Relaxed structures: Im-3m Mo(110) on Fddd TiSi2(001)

11 cells of Mo(110) on 4 of TiSi2(001), with [1-15] along [3-10]; the film is strained by +4.0% and −2.0% in the plane and −0.9% along its normal. The learned potential PET-MAD placed the film on the substrate, for up to three pairs of terminations. DFT then relaxed up to 6 Å on each side of the interface, with the rest of the substrate held and the rest of the film rigid, and the same atoms of each slab alone.

The strained slab of Im-3m Mo(110) alone (Mo66), relaxed in r2SCAN+rVV10:
66
Lattice="-0.0416 8.2623 0 -9.513 0 0 0 0 24" pbc="T T F"
Mo -4.765 0.009 6.594
Mo -7.364 0.76 6.594
Mo -0.449 1.511 6.594
Mo -3.047 2.262 6.594
Mo -5.645 3.013 6.594
Mo -8.244 3.764 6.594
Mo -1.329 4.515 6.594
Mo -3.927 5.266 6.594
Mo -6.525 6.017 6.594
Mo -9.123 6.769 6.594
Mo -2.209 7.52 6.594
Mo -0.009 0.009 8.674
Mo -2.607 0.76 8.674
Mo -5.205 1.511 8.674
Mo -7.803 2.262 8.674
Mo -0.889 3.014 8.674
Mo -3.487 3.765 8.674
Mo -6.085 4.516 8.674
Mo -8.683 5.267 8.674
Mo -1.769 6.018 8.674
Mo -4.367 6.769 8.674
Mo -6.965 7.52 8.674
Mo -4.766 0.009 10.888
Mo -7.364 0.76 10.888
Mo -0.449 1.511 10.888
Mo -3.048 2.262 10.888
Mo -5.646 3.013 10.888
Mo -8.244 3.764 10.888
Mo -1.329 4.515 10.888
Mo -3.927 5.266 10.888
Mo -6.526 6.017 10.888
Mo -9.124 6.769 10.888
Mo -2.209 7.52 10.888
Mo -0.009 0.009 13.089
Mo -2.607 0.76 13.089
Mo -5.206 1.511 13.089
Mo -7.804 2.262 13.089
Mo -0.889 3.014 13.089
Mo -3.487 3.765 13.089
Mo -6.085 4.516 13.089
Mo -8.684 5.267 13.089
Mo -1.769 6.018 13.089
Mo -4.367 6.769 13.089
Mo -6.966 7.52 13.089
Mo -4.762 0.007 15.312
Mo -7.36 0.758 15.312
Mo -0.446 1.509 15.312
Mo -3.044 2.26 15.312
Mo -5.642 3.011 15.312
Mo -8.24 3.762 15.312
Mo -1.326 4.513 15.312
Mo -3.924 5.265 15.312
Mo -6.522 6.016 15.312
Mo -9.12 6.767 15.312
Mo -2.205 7.518 15.312
Mo -0.008 0.01 17.394
Mo -2.606 0.761 17.394
Mo -5.204 1.513 17.394
Mo -7.802 2.264 17.394
Mo -0.888 3.015 17.394
Mo -3.486 3.766 17.394
Mo -6.084 4.517 17.394
Mo -8.682 5.268 17.394
Mo -1.768 6.019 17.394
Mo -4.366 6.77 17.394
Mo -6.964 7.521 17.394
